Relaxed crystal structures

ZnV2O4 (I41/a), relaxed in r2SCAN+U:
{"group": "I4_1/a", "origin": 2, "cell": {"a": 5.976, "c": 8.332}, "sites": [["Zn", "4a", 0, 0.25, 0.125], ["V", "8d", 0, 0, 0.5], ["O", "16f", 0.0077, 0.0194, 0.7397]]}

V2O(PO4) (I41/amd), relaxed in r2SCAN+U:
{"group": "I4_1/amd", "origin": 2, "cell": {"a": 5.402, "c": 12.373}, "sites": [["V", "8c", 0, 0, 0], ["P", "4b", 0, 0.25, 0.375], ["O", "4a", 0, 0.75, 0.125], ["O", "16h", 0, 0.0119, 0.3075]]}

V2SiO5 (Fddd), relaxed in r2SCAN+U:
{"group": "Fddd", "origin": 2, "cell": {"a": 7.503, "b": 7.689, "c": 12.448}, "sites": [["V", "16c", 1, 0, 0], ["Si", "8b", 0.125, 0.125, 0.625], ["O", "8a", 0.125, 0.125, 0.125], ["O", "32h", 0.0029, 0.0004, 0.3042]]}

Fe2VO5 (C2/c), relaxed in r2SCAN+U:
{"group": "C2/c", "cell": {"a": 7.879, "b": 7.862, "c": 7.43, "beta": 121.37}, "sites": [["Fe", "4b", 0, 0.5, 0], ["Fe", "4c", 0.25, 0.25, 0], ["V", "4e", 0, 0.1231, 0.25], ["O", "4e", 0, 0.6078, 0.25], ["O", "8f", 0.0305, 0.2518, 0.0845], ["O", "8f", 0.7963, -0.0058, 0.1254]]}

Mn2VO5 (C2/c), relaxed in r2SCAN+U:
{"group": "C2/c", "cell": {"a": 7.705, "b": 8.265, "c": 7.168, "beta": 120.37}, "sites": [["Mn", "4b", 0, 0.5, 0], ["Mn", "4c", 0.25, 0.25, 0], ["V", "4e", 0, 0.1143, 0.25], ["O", "4e", 0, 0.5948, 0.25], ["O", "8f", 0.0181, 0.2373, 0.072], ["O", "8f", 0.7913, -0.0116, 0.1342]]}

MnFeVO5 (C2/c), relaxed in r2SCAN+U:
{"group": "C2/c", "cell": {"a": 7.948, "b": 7.981, "c": 7.345, "beta": 121.14}, "sites": [["Fe", "4b", 0, 0.5, 0], ["Mn", "4c", 0.25, 0.25, 0], ["V", "4e", 0, 0.1235, 0.25], ["O", "4e", 0, 0.595, 0.25], ["O", "8f", 0.0264, 0.2518, 0.0799], ["O", "8f", 0.7976, -0.0041, 0.1303]]}

ZnCrVO5 (C2/c), relaxed in r2SCAN+U:
{"group": "C2/c", "cell": {"a": 7.832, "b": 7.814, "c": 7.336, "beta": 122.18}, "sites": [["Cr", "4b", 0, 0.5, 0], ["Zn", "4c", 0.25, 0.25, 0], ["V", "4e", 0, 0.1244, 0.25], ["O", "4e", 0, 0.6068, 0.25], ["O", "8f", 0.0254, 0.2551, 0.0806], ["O", "8f", 0.7938, -0.007, 0.1286]]}

V2SiO4 (Fd-3m), relaxed in r2SCAN+U:
{"group": "Fd-3m", "origin": 2, "cell": {"a": 8.24}, "sites": [["V", "16c", 0, 0, 0], ["Si", "8b", 0.375, 0.375, 0.375], ["O", "32e", 0.2596, 0.2596, 0.2596]]}

CrVO4 (P-421m), relaxed in PBE+U:
{"group": "P-42_1m", "cell": {"a": 4.563, "c": 5.811}, "sites": [["Cr", "2c", 0, 0.5, 0.1283], ["V", "2c", 0, 0.5, 0.6292], ["O", "4e", 0.3073, 0.8073, 0.1391], ["O", "4e", 0.3043, 0.8043, 0.6114]]}

FeVO4 (P-421m), relaxed in PBE+U:
{"group": "P-42_1m", "cell": {"a": 4.582, "c": 5.896}, "sites": [["Fe", "2c", 0, 0.5, 0.1309], ["V", "2c", 0, 0.5, 0.6316], ["O", "4e", 0.3085, 0.8085, 0.1419], ["O", "4e", 0.2979, 0.7979, 0.607]]}

TiVO3 (R3c), relaxed in PBE+U:
{"group": "R3c", "cell": {"a": 5.12, "c": 14.129}, "sites": [["Ti", "6a", 0, 0, 0], ["V", "6a", 0, 0, 0.2976], ["O", "18b", 0.0362, 0.3433, 0.0627]]}

GaV2O4 (I41/amd), relaxed in r2SCAN+U:
{"group": "I4_1/amd", "origin": 2, "cell": {"a": 5.873, "c": 8.525}, "sites": [["Ga", "4a", 0, 0.75, 0.125], ["V", "8d", 0, 0, 0.5], ["O", "16h", 0, 0.0048, 0.2542]]}

MnV2O5 (C2/c), relaxed in r2SCAN+U:
{"group": "C2/c", "cell": {"a": 7.859, "b": 7.999, "c": 7.355, "beta": 120.98}, "sites": [["V", "4b", 0, 0.5, 0], ["Mn", "4c", 0.25, 0.25, 0], ["V", "4e", 0, 0.1237, 0.25], ["O", "4e", 0, 0.5933, 0.25], ["O", "8f", 0.0209, 0.2506, 0.0769], ["O", "8f", 0.7947, -0.0051, 0.1346]]}

Fe2VO5 (C2/c), relaxed in PBE+U:
{"group": "C2/c", "cell": {"a": 7.957, "b": 7.948, "c": 7.525, "beta": 121.23}, "sites": [["Fe", "4b", 0, 0.5, 0], ["Fe", "4c", 0.25, 0.25, 0], ["V", "4e", 0, 0.1242, 0.25], ["O", "4e", 0, 0.6078, 0.25], ["O", "8f", 0.0338, 0.2529, 0.0877], ["O", "8f", 0.7968, -0.0037, 0.1228]]}
